Relaxed surfaces of Ba2WRe2O12 (P-1)

Miller indices refer to the conventional cell with roughly a = 11.0 Å, b = 5.7 Å, c = 12.4 Å, alpha = 90.0°, beta = 124.5°, gamma = 74.9°. A slab's termination, or an adsorbate's site, needn't be the most stable one. Unless it was free, the lattice is the bulk crystal's, which may come from another functional.

A (001) slab (8 Ba, 48 O, 8 Re and 4 W atoms), relaxed in r2SCAN:
68
Lattice="5.6239 0 0 2.8186 10.7402 0 0 0 36.8515" pbc="T T F"
O 3.66 9.526 7.902
O 5.204 5.6 9.153
O 2.264 0.563 9.49
Re 4.194 9.816 9.483
O 5.216 8.51 9.986
O 2.823 6.739 10.094
Re 4.103 5.626 10.441
O 2.783 9.968 10.534
O 3.422 4.045 10.631
Ba 4.15 1.56 11.221
O 6.221 3.316 11.508
O 4.913 6.139 11.922
Ba 6.984 7.988 11.969
O 5.423 10.322 12.345
W 1.385 3.778 13.01
O 2.041 5.453 12.985
O 5.635 0.667 13.311
O 2.723 2.626 13.34
O 3.518 8.583 13.634
W 4.173 10.259 13.627
O 5.761 3.726 14.293
Ba 4.21 6.082 14.611
O 6.287 7.904 14.683
O 4.96 10.702 15.132
Ba 4.194 1.725 15.467
O 2.769 4.171 16.028
O 7.75 9.968 16.039
Re 7.06 8.389 16.191
O 2.696 7.249 16.529
O 5.932 5.473 16.668
O 6.231 2.727 17.149
Re 1.42 4.246 17.14
O 5.91 8.372 17.441
O 3.485 2.028 18.124
O 1.996 4.593 18.727
O 2.39 8.99 19.41
Re 4.062 2.375 19.711
O 4.874 3.894 19.702
O 5.174 1.148 20.183
O 5.604 10.112 20.322
Re 6.864 8.972 20.66
O 2.713 2.45 20.824
O 6.174 7.394 20.813
Ba 1.288 4.896 21.385
O 3.34 6.659 21.719
Ba 1.272 0.539 22.241
O 7.637 9.457 22.169
O 5.344 2.895 22.559
W 4.127 7.102 23.225
O 4.782 8.778 23.217
O 2.758 3.995 23.512
O 5.47 5.955 23.54
W 4.096 2.844 23.842
O 3.441 1.168 23.866
O 2.877 7.039 24.506
O 0.569 0.483 24.929
Ba 6.94 9.374 24.883
O 4.885 3.306 25.344
Ba 1.332 5.062 25.63
O 2.06 2.577 26.221
O 5.517 7.393 26.317
Re 1.379 0.995 26.41
O 5.477 10.623 26.757
O 3.084 8.851 26.866
O 3.218 6.059 27.362
Re 4.107 7.546 27.368
O 0.278 1.021 27.698
O 4.64 7.835 28.949

A (11-1) slab (12 Ba, 72 O, 12 Re and 6 W atoms), relaxed in r2SCAN:
102
Lattice="11.0841 0 0 -2.5142 10.8121 0 0 0 33.2504" pbc="T T F"
O 7.972 5.138 7.578
O 1.721 1.118 7.84
O 3.812 8.921 8.021
O 5.557 4.876 8.991
Re 7.284 5.058 9.125
Re 1.276 1.687 9.375
O 10.637 1.609 9.54
O 1.847 3.326 9.567
W 4.172 9.139 9.687
O 7.924 3.682 9.976
O 7.642 6.514 9.999
O 5.898 9.557 9.959
O 3.344 10.583 10.384
O 2.043 0.705 10.591
O 3.97 7.597 10.636
Ba 3.539 5.011 10.673
Ba 8.326 1.252 10.915
Ba 6.441 7.822 11.975
Ba 4.197 0.502 12.252
O 5.867 5.137 12.297
O 1.616 8.699 12.354
O 10.587 1.438 12.491
O 6.229 2.25 12.51
O 1.908 5.919 12.569
O 3.274 3.194 12.934
O 8.425 9.488 12.879
O 5.684 10.464 13.13
W 6.527 3.816 13.327
O -1.083 6.968 13.275
Re 2.233 7.434 13.352
Re 0.16 0.24 13.535
O 8.262 3.942 13.582
O 3.973 7.558 13.604
O 1.861 0.465 13.663
O 7.413 6.868 14.37
O 3.09 10.376 14.351
O 0.915 3.167 14.536
Re 2.626 3.39 14.549
Re 9.13 7.003 14.737
W 4.806 10.536 14.686
O 5.734 3.905 14.931
O 1.449 7.471 14.86
O 10.518 0.434 15.116
O 2.969 4.964 15.155
O 7.583 1.297 15.508
O -1.693 8.512 15.541
O 3.34 2.227 15.6
O 5.435 9.217 15.735
O 9.634 5.701 15.757
Ba 9.613 3.045 15.927
Ba 5.1 6.502 15.871
Ba 5.656 2.284 17.259
Ba 7.655 9.639 17.315
O 3.121 10.44 17.429
O 7.32 6.924 17.451
O 0.845 3.102 17.586
O 3.363 7.629 17.645
O 7.686 4.032 17.678
O 1.216 0.365 18.031
O 4.751 4.895 18.07
O 9.535 1.424 18.255
O 0.222 8.67 18.326
Re 3.625 9.138 18.449
W 7.949 5.605 18.5
Re 1.559 1.939 18.637
O 3.27 2.161 18.65
O 9.665 5.764 18.835
O 5.342 9.273 18.816
O 2.324 4.864 19.523
O 7.007 1.387 19.604
O 8.782 8.583 19.582
Re 4.025 5.089 19.651
Re -0.562 8.707 19.834
W 8.743 1.513 19.859
O 2.754 9.173 19.911
O 7.07 5.677 20.056
O 0.911 2.135 20.252
O 4.329 6.653 20.307
O -0.238 10.222 20.617
O 9.04 3.079 20.676
O 4.682 3.891 20.695
O 0.055 7.442 20.832
O 9.402 0.191 20.889
Ba -0.012 4.827 20.934
Ba 6.314 8.319 21.211
Ba 6.943 4.077 22.271
Ba 0.646 0.318 22.513
O 2.142 4.624 22.595
O 8.784 8.544 22.55
O 9.41 5.558 22.802
O 7.345 1.646 23.21
O 6.857 6.584 23.227
O 5.113 9.627 23.187
W 8.583 7.002 23.499
O 2.338 2.003 23.619
O 4.632 3.719 23.646
Re 2.909 3.642 23.811
Re 7.985 0.271 24.061
O 9.712 0.453 24.195
O 8.942 7.22 25.165
O 2.464 4.211 25.346
O 7.297 0.191 25.608

A (31-2) slab (16 Ba, 96 O, 16 Re and 8 W atoms), relaxed in r2SCAN with the first 60 atoms held:
136
Lattice="11.1201 0 0 4.2792 16.3108 0 0 0 29.5003" pbc="T T F"
O 6.681 0.462 12.16
O 13.884 10.86 12.345
O 5.535 11.384 12.251
O 8.162 16.252 12.369
O 8.806 5.355 12.513
O 9.988 7.892 12.659
O 4.794 2.619 12.945
Ba 6.084 5.03 12.932
O 3.74 13.448 12.903
Re 10.214 6.22 13.001
W 3.01 7.592 13.028
Ba 11.245 10.308 13.043
Re 8.389 13.018 13.029
W 5.194 0.875 13.07
Re 9.11 2.248 13.097
Re 4.095 11.761 13.069
Ba 12.358 14.471 13.055
Ba 2.12 3.437 13.166
O 3.41 5.849 13.153
O 8.743 11.33 13.195
O 9.336 0.575 13.439
O 10.518 3.113 13.585
O 4.321 8.527 13.729
O 6.948 13.395 13.847
O 9.72 13.919 13.753
O 12.643 8.006 13.938
O 7.713 2.87 13.951
O 10.448 6.019 14.695
O 4.243 11.375 14.748
O 12.364 12.236 14.705
O 5.503 0.465 14.796
O 2.503 1.327 14.753
O 7.418 6.682 14.805
O 10.153 9.832 15.55
O 5.223 4.696 15.562
O 12.426 15.094 15.747
O 15.197 15.618 15.653
O 2.425 4.175 15.771
O 7.348 9.589 15.915
O 8.53 12.126 16.061
O 9.123 1.371 16.306
O 3.336 6.853 16.347
Ba 4.626 9.264 16.334
Re 2.651 0.941 16.431
Re 8.756 10.454 16.404
W 12.672 11.826 16.431
Ba 9.787 14.542 16.446
Ba 6.621 2.394 16.457
W 3.736 5.109 16.472
Re 7.652 6.482 16.499
Re 13.757 15.995 16.471
Ba 11.782 7.671 16.569
O 13.072 10.082 16.555
O 7.285 15.564 16.597
O 7.878 4.809 16.842
O 9.06 7.347 16.987
O 13.983 12.761 17.132
O 1.211 1.318 17.249
O 3.982 1.842 17.155
O 11.185 12.239 17.34
O 9.647 9.065 7.967
O 14.568 14.556 7.988
O 4.163 3.997 8.195
O 12.407 8.43 8.258
O 1.956 1.242 8.786
O 7.082 7.407 8.826
O 4.298 6.946 8.853
O 10.236 1.204 8.99
O 11.632 3.648 9.016
O 12.396 12.438 8.959
Re 10.853 8.58 9.054
O 9.552 12.174 9.098
O 4.959 1.482 9.547
Re 0.574 1.99 9.507
Ba 2.009 5.83 9.578
O 10.6 14.784 9.58
Ba 7.562 0.785 9.675
W 4.551 3.255 9.717
O 10.531 7.014 9.708
Re 5.634 7.713 9.663
O 5.309 9.42 9.665
Ba 2.807 10.333 9.658
Re 14.851 14.349 9.652
W 10.912 12.992 9.774
Ba 7.911 15.528 9.816
O 3.987 12.674 9.993
O 5.2 15.174 10.05
O 11.129 9.751 10.325
O 5.985 4.031 10.395
O 13.508 15.024 10.568
O 3.112 3.679 10.729
O 0.711 1.896 11.224
O 5.755 7.121 11.292
O 2.706 7.993 11.296
O 8.865 2.442 11.4
O 8.191 13.429 11.362
O 11.136 12.606 11.537
O 11.611 5.6 12.143
O 6.256 7.102 17.358
O 6.73 0.096 17.964
O 9.001 10.259 18.1
O 13.954 15.583 18.138
O 4.04 4.709 18.204
O 12.111 5.581 18.208
O 6.035 10.806 18.276
O 3.634 9.022 18.772
O 8.637 13.988 18.932
O 11.881 8.671 19.105
O 6.737 2.951 19.175
O 2.759 0.028 19.507
O 5.825 13.839 19.451
Ba 14.234 13.485 19.684
W 11.234 16.021 19.727
Ba 3.939 2.369 19.843
O 1.437 3.282 19.836
Re 12.232 4.989 19.837
O 7.335 5.688 19.792
W 13.315 9.447 19.783
Ba 10.304 11.916 19.826
Re 7.295 14.663 19.848
Ba 4.737 6.872 19.922
O 11.545 14.229 19.921
Re 6.172 10.711 19.993
O 12.907 11.219 19.953
O 8.314 0.528 20.403
Re 7.013 4.121 20.447
O 5.47 0.264 20.541
O 6.235 9.054 20.484
O 7.63 11.498 20.51
O 2.448 5.755 20.647
O 10.785 5.294 20.675
O 4.79 11.46 20.714
O 5.459 4.272 21.242
O 2.583 8.705 21.305
O 8.219 3.636 21.533
O 7.578 14.457 21.512

A (10-2) slab (8 Ba, 48 O, 8 Re and 4 W atoms), relaxed in r2SCAN:
68
Lattice="5.6239 0 0 0.0644 17.3727 0 0 0 27.5954" pbc="T T F"
O 1.971 0.802 7.55
O 0.451 5.626 7.97
O 2.914 6.885 8.248
O 0.642 10.425 8.164
O 5.547 16.468 8.206
O 3.127 11.933 8.268
Re 1.297 17.332 8.828
Re 1.601 6.148 9.106
Ba 4.372 8.924 9.173
W 1.709 11.399 9.188
Ba 4.31 14.254 9.199
O 2.42 16.155 9.45
O 0.831 12.828 9.774
O 0.771 1.091 10.069
O 2.177 4.822 10.051
O 0.844 7.392 10.097
O 2.364 10.247 10.422
O 5.01 16.092 11.079
O 3.56 1.199 11.156
O 3.672 12.774 11.303
O 5.087 4.707 11.376
O 3.708 7.31 11.389
O 5.152 10.313 11.381
Ba 1.519 3.028 11.988
Re 4.433 17.369 12.082
Re 4.327 11.546 12.335
W 4.321 5.933 12.377
Ba 1.536 8.716 12.449
O 0.071 0.734 12.959
O 3.298 16.684 13.182
O 2.945 5.189 13.251
O 3.088 10.796 13.283
O 5.486 12.24 13.366
O 5.567 6.581 13.488
O 3.095 2.105 14.107
O 3.241 13.818 14.229
O 0.093 3.497 14.345
O 5.639 15.262 14.313
O 5.429 9.374 14.414
O 2.967 7.952 14.637
Ba 1.567 17.343 15.147
W 4.341 2.752 15.218
Re 4.4 14.512 15.26
Re 4.293 8.689 15.514
Ba 1.52 5.657 15.607
O 4.954 1.375 16.207
O 3.576 3.979 16.219
O 3.575 15.745 16.214
O 5.054 13.285 16.293
O 5.102 7.486 16.44
O 3.716 9.966 16.516
O 0.739 15.811 17.174
O 2.194 1.294 17.499
O 0.862 3.863 17.544
O 2.268 7.594 17.526
O 2.272 13.23 17.821
O 0.683 9.903 18.146
Ba 4.416 11.804 18.396
W 1.394 14.659 18.407
Ba 4.354 17.134 18.422
Re 1.437 2.537 18.489
Re 1.805 8.726 18.768
O 0.124 1.801 19.347
O 5.599 14.125 19.327
O 3.18 9.59 19.389
O 2.461 15.633 19.431
O 2.587 3.06 19.626
O 1.068 7.884 20.046

A (011) slab (12 Ba, 72 O, 12 Re and 6 W atoms), relaxed in r2SCAN:
102
Lattice="11.1039 0 0 2.4704 10.8423 0 0 0 29.981" pbc="T T F"
O 6.308 8.379 7.807
O 2.243 5.083 8.124
Ba 6.61 5.72 8.067
O 8.672 1.028 8.192
O 8.629 3.861 8.217
O 3.899 0.327 8.325
O 10.004 6.577 8.72
Ba 11.04 9.147 8.699
O 5.782 3.296 8.794
O 2.089 7.83 8.827
Re 6.788 9.632 8.923
O 8.518 9.549 9.033
Re 9.057 2.441 9.119
O 3.797 10.167 9.1
W 2.692 6.23 9.328
O 10.743 2.449 9.467
O 4.512 6.245 9.485
O 3.383 3.235 10.245
O 7.671 6.51 10.316
Re 5.084 3.004 10.362
W 9.476 6.425 10.393
O 6.109 9.332 10.492
O 12.485 10.405 10.463
O 8.174 2.431 10.605
Re 3.089 10.159 10.647
O 5.402 1.409 10.858
O 1.932 5.83 10.92
O 9.931 4.882 11.179
O 10.271 7.788 11.21
O 5.774 4.163 11.494
O 3.364 8.643 11.495
O 1.25 0.634 11.568
Ba 1.146 3.379 11.686
Ba 5.523 7.045 11.867
Ba 8.049 3.803 13.006
Ba 12.446 7.394 13.055
O 3.382 3.214 13.291
O 7.878 6.601 13.274
O 12.583 10.172 13.335
O 10.255 2.157 13.378
O 3.657 6.027 13.728
O 8.16 9.356 13.777
O 7.229 1.439 14.043
O 11.741 4.85 13.969
Re 10.542 0.693 14.294
O 5.422 8.344 14.257
W 4.02 4.408 14.405
Re 8.512 7.809 14.389
O 10.224 7.613 14.518
O 5.812 4.312 14.582
O 1.103 0.587 14.714
O 2.795 8.435 15.267
O 9.19 4.71 15.399
O 4.777 1.409 15.463
Re 6.49 1.213 15.592
W 10.982 4.614 15.576
O 9.579 0.678 15.724
Re 4.46 8.329 15.687
O 7.772 7.582 15.938
O 3.26 4.172 16.012
O 9.313 10.508 16.204
O 11.344 2.995 16.253
O 4.747 6.864 16.603
O 4.889 9.692 16.646
O 7.123 2.421 16.707
O 11.619 5.808 16.69
Ba 2.556 1.628 16.926
Ba 6.952 5.219 16.975
Ba 9.479 1.977 18.114
Ba 2.752 5.642 18.295
O 2.648 8.387 18.413
O 0.534 0.378 18.486
O 9.228 4.858 18.487
O 4.731 1.233 18.771
O 5.07 4.14 18.802
O 1.966 3.191 19.061
O 9.6 7.612 19.123
Re 3.279 9.705 19.334
O 6.827 6.591 19.376
O 4.987 9.459 19.518
O 11.363 10.532 19.489
W 5.525 2.596 19.588
Re 9.918 6.018 19.619
O 7.331 2.512 19.665
O 11.619 5.787 19.736
O 10.49 2.776 20.496
O 4.259 6.573 20.514
W 1.206 2.792 20.653
Re 5.945 6.581 20.862
O 2.571 9.696 20.881
O 8.955 10.314 20.948
Re 10.684 10.232 21.058
O 1.809 1.192 21.154
O 9.22 5.726 21.187
O 4.997 2.445 21.261
Ba 6.432 10.717 21.282
O 11.103 8.695 21.656
O 6.373 5.16 21.764
O 6.33 7.994 21.789
Ba 8.391 3.301 21.914
O 1.655 3.938 21.857
O 8.694 0.642 22.174

A (21-1) slab (12 Ba, 72 O, 12 Re and 6 W atoms), relaxed in r2SCAN:
102
Lattice="11.1201 0 0 -5.3829 12.547 0 0 0 31.2541" pbc="T T F"
O 2.367 11.472 6.839
O 6.576 1.135 8.094
Re 1.722 12.027 8.313
O 0.454 10.948 8.78
O 6.397 8.019 9.035
O 4.274 5.421 9.542
O 2.975 11.927 9.527
Ba 5.985 3.353 9.551
O 1.455 5.231 9.623
O 7.048 5.663 10.39
W 2.806 5.956 10.411
O 2.536 7.759 10.536
Re 6.777 7.37 10.559
O 5.678 1.052 10.761
O -1.913 10.9 10.823
O 6.386 10.684 10.911
Ba -0.169 8.749 10.967
O -2.861 8.089 11.092
Ba 3.73 10.066 11.313
O 1.905 0.559 11.634
O 5.46 7.742 11.662
Re -3.341 11.381 11.666
O 1.078 10.924 11.809
O 0.086 6.273 12.029
O 2.979 5.243 12.075
W 5.981 0.073 12.207
O 8.468 3.852 12.238
O 5.684 3.505 12.296
Ba 3.093 2.668 12.902
O 7.313 0.808 13.086
O 4.495 0.229 13.205
O 0.614 3.713 13.162
Re 7.08 4.094 13.199
O -3.243 10.818 13.296
Re 0.254 5.376 13.498
O 6.817 5.778 13.485
O 4.923 11.266 13.543
O -0.023 8.679 13.708
O 2.816 9.112 13.715
Ba 4.254 6.661 13.992
O -1.211 5.448 14.357
O 1.527 6.04 14.521
O 7.225 3.289 14.719
W 1.304 9.325 14.664
O 4.208 4.067 15.017
O 5.444 8.937 15.026
O 0.933 11.038 15.023
O 1.951 1.574 15.128
Re 5.185 10.634 15.127
O 10.282 1.188 15.414
Ba -1.809 11.706 15.504
Ba 7.546 0.841 15.75
O -4.544 11.359 15.84
Re 0.553 1.913 16.127
O 3.787 10.973 16.126
O 4.804 1.509 16.231
O 0.293 3.61 16.228
O 1.529 8.48 16.237
O -1.488 9.258 16.535
W 4.433 3.222 16.59
O 4.21 6.507 16.733
O 6.948 7.099 16.897
Ba 1.483 5.886 17.262
O 2.921 3.435 17.539
O 5.76 3.868 17.546
O 0.814 1.281 17.711
O -1.08 6.769 17.769
Re 5.483 7.171 17.756
O 8.98 1.729 17.958
O 1.242 12.318 18.049
Re -1.343 8.453 18.055
O 5.123 8.834 18.092
O -1.576 11.739 18.168
Ba 2.644 9.879 18.352
O -2.731 8.695 19.016
O 0.053 9.042 18.958
W -0.243 12.474 19.047
O 5.652 6.274 19.225
O 2.759 7.304 19.179
O 4.66 1.623 19.445
Re 9.078 1.166 19.588
O 0.277 4.805 19.592
O 3.833 11.988 19.62
Ba 2.007 2.481 19.941
O 8.598 4.458 20.162
O -0.649 1.863 20.343
Ba 5.906 3.798 20.287
O 7.651 1.647 20.431
O 0.059 11.495 20.494
O 3.201 4.788 20.718
Re -1.039 5.177 20.695
W 2.931 6.591 20.843
O -1.311 6.884 20.864
O 4.282 7.316 21.631
O 2.763 0.62 21.727
O 1.463 7.126 21.712
Ba -0.248 9.194 21.703
O -0.66 4.528 22.219
O 5.283 1.599 22.474
Re 4.015 0.52 22.941
O -0.838 11.412 23.16
O 3.37 1.075 24.415
